Relaxed structures: Cmcm CaAg(010) on Fm-3m LiF(100)

3 cells of CaAg(010) on 7 of LiF(100), with [101] along [01-3]; the film is strained by +2.5% and −4.2% in the plane and +0.8% along its normal. The learned potential PET-MAD placed the film on the substrate, for up to three pairs of terminations. DFT then relaxed up to 6 Å on each side of the interface, with the rest of the substrate held and the rest of the film rigid, and the same atoms of each slab alone.

The interface (18 Ag, 18 Ca, 63 F and 63 Li atoms), relaxed in r2SCAN+rVV10:
162
Lattice="2.8046 5.6093 0 -8.4139 2.8046 0 0 0 48" pbc="T T F"
F -4.202 1.402 7.459
F -1.398 1.402 7.459
Li -5.608 2.803 7.541
Li -2.803 2.803 7.541
Li 0.001 2.803 7.541
F -7.007 4.207 7.459
F -4.202 4.207 7.459
F -1.398 4.207 7.459
F 1.407 4.207 7.459
Li -5.608 5.607 7.541
Li -2.803 5.607 7.541
Li 0.001 5.607 7.541
F -4.202 7.011 7.459
Li -5.608 8.412 7.541
Li -4.203 1.404 9.475
Li -1.398 1.404 9.475
F -8.411 2.804 9.486
F -5.607 2.804 9.486
F -2.802 2.804 9.486
F 0.003 2.804 9.486
Li -7.007 4.209 9.475
Li -4.203 4.209 9.475
Li -1.398 4.209 9.475
Li 1.407 4.209 9.475
F -5.607 5.609 9.486
F -2.802 5.609 9.486
F 0.003 5.609 9.486
Li -4.203 7.013 9.475
Li 0 0 11.475
F -4.207 1.402 11.475
F -1.402 1.402 11.475
Li -5.609 2.805 11.475
Li -2.805 2.805 11.475
Li 0 2.805 11.475
F -7.012 4.207 11.475
F -4.207 4.207 11.475
F -1.402 4.207 11.475
F 1.402 4.207 11.475
Li -5.609 5.609 11.475
Li -2.805 5.609 11.475
Li 0 5.609 11.475
F -4.207 7.012 11.475
F 0 0 13.458
Li -4.207 1.402 13.458
Li -1.402 1.402 13.458
F -5.609 2.805 13.458
F -2.805 2.805 13.458
F 0 2.805 13.458
Li -7.012 4.207 13.458
Li -4.207 4.207 13.458
Li -1.402 4.207 13.458
Li 1.402 4.207 13.458
F -5.609 5.609 13.458
F -2.805 5.609 13.458
F 0 5.609 13.458
Li -4.207 7.012 13.458
Li 0 0 15.441
F -4.207 1.402 15.441
F -1.402 1.402 15.441
Li -5.609 2.805 15.441
Li -2.805 2.805 15.441
Li 0 2.805 15.441
F -7.012 4.207 15.441
F -4.207 4.207 15.441
F -1.402 4.207 15.441
F 1.402 4.207 15.441
Li -5.609 5.609 15.441
Li -2.805 5.609 15.441
Li 0 5.609 15.441
F -4.207 7.012 15.441
F 0 0 17.424
Li -4.207 1.402 17.424
Li -1.402 1.402 17.424
F -5.609 2.805 17.424
F -2.805 2.805 17.424
F 0 2.805 17.424
Li -7.012 4.207 17.424
Li -4.207 4.207 17.424
Li -1.402 4.207 17.424
Li 1.402 4.207 17.424
F -5.609 5.609 17.424
F -2.805 5.609 17.424
F 0 5.609 17.424
Li -4.207 7.012 17.424
F -1.408 1.405 19.426
Li -5.601 2.794 19.42
Li -2.805 2.806 19.426
Li -0.008 2.818 19.419
F -7.012 4.208 19.411
F -4.202 4.205 19.426
F -1.409 4.212 19.425
F 1.394 4.214 19.416
Li -5.605 5.619 19.416
Li -2.802 5.611 19.428
Li -0.003 5.61 19.428
Li 2.801 5.601 19.415
F -4.2 7.007 19.416
F -1.395 7.008 19.426
Li -7.011 4.209 21.343
Li -1.435 1.396 21.42
F -5.603 2.763 21.403
F -2.805 2.807 21.44
F -0.007 2.85 21.402
Li -4.173 4.218 21.424
Li -1.397 4.246 21.43
Li 1.389 4.239 21.438
F -5.601 5.624 21.383
F 2.797 5.597 21.381
Li -4.194 6.981 21.437
Li -1.41 6.977 21.435
F -2.779 5.612 21.454
F -0.027 5.61 21.46
F -7.012 4.208 23.228
Li -0.003 0.091 23.302
F -1.398 1.428 23.331
Li 0.073 2.757 23.317
Li -5.683 2.853 23.315
F -4.21 4.186 23.338
Li -5.61 5.524 23.308
Li -2.802 2.807 23.384
F 1.48 4.197 23.527
F -4.288 7.029 23.535
F -4.293 1.506 23.763
F -1.314 4.111 23.77
Li -2.906 5.556 23.845
Li 0.096 5.668 23.814
Ca -5.6 7.029 26.054
Ca -4.624 2.2 26.176
Ca -0.969 3.454 26.177
Ag -7.005 4.227 26.835
Ag -3.385 5.111 26.905
Ag 0.6 6.15 26.902
Ag -2.798 2.826 28.543
Ag 1.007 3.788 28.491
Ag -3.796 7.474 28.492
Ca -0.428 0.997 29.328
Ca -5.167 4.657 29.328
Ca -1.394 5.631 29.309
Ca -2.797 2.827 31.737
Ca 0.942 3.762 31.737
Ca -3.732 7.502 31.737
Ag -0.46 0.957 32.526
Ag -5.134 4.697 32.526
Ag -1.395 5.632 32.526
Ag -4.668 2.36 34.182
Ag -0.928 3.295 34.182
Ag -5.603 7.034 34.182
Ca -7.005 4.23 34.971
Ca -3.265 5.165 34.971
Ca 0.474 6.099 34.971
Ca -4.669 2.357 37.377
Ca -0.929 3.292 37.377
Ca -5.604 7.032 37.377
Ag -7.003 4.23 38.162
Ag -3.263 5.165 38.162
Ag 0.477 6.1 38.162
Ag -2.798 2.828 39.782
Ag 0.941 3.762 39.782
Ag -3.733 7.502 39.782
Ca -0.458 0.959 40.58
Ca -5.133 4.698 40.58
Ca -1.393 5.633 40.58

The strained slab of Cmcm CaAg(010) alone (18 Ag and 18 Ca atoms), relaxed in r2SCAN+rVV10:
36
Lattice="2.8046 5.6093 0 -8.4139 2.8046 0 0 0 28" pbc="T T F"
Ca -4.666 2.364 6.756
Ca -0.927 3.299 6.756
Ca -5.601 7.039 6.756
Ag -7.004 4.234 7.556
Ag -3.264 5.169 7.556
Ag 0.475 6.104 7.556
Ag -2.796 2.832 9.158
Ag 0.943 3.767 9.158
Ag -3.731 7.506 9.158
Ca -0.46 0.962 9.963
Ca -5.134 4.702 9.963
Ca -1.395 5.636 9.963
Ca -2.797 2.833 12.383
Ca 0.943 3.768 12.383
Ca -3.732 7.508 12.383
Ag -0.459 0.963 13.172
Ag -5.134 4.703 13.172
Ag -1.394 5.638 13.172
Ag -4.667 2.366 14.828
Ag -0.927 3.301 14.828
Ag -5.602 7.04 14.828
Ca -7.004 4.236 15.617
Ca -3.265 5.17 15.617
Ca 0.475 6.105 15.617
Ca -4.668 2.363 18.023
Ca -0.929 3.298 18.023
Ca -5.603 7.038 18.023
Ag -7.002 4.236 18.808
Ag -3.262 5.171 18.808
Ag 0.477 6.106 18.808
Ag -2.797 2.833 20.428
Ag 0.942 3.768 20.428
Ag -3.732 7.508 20.428
Ca -0.458 0.965 21.226
Ca -5.132 4.704 21.226
Ca -1.393 5.639 21.226
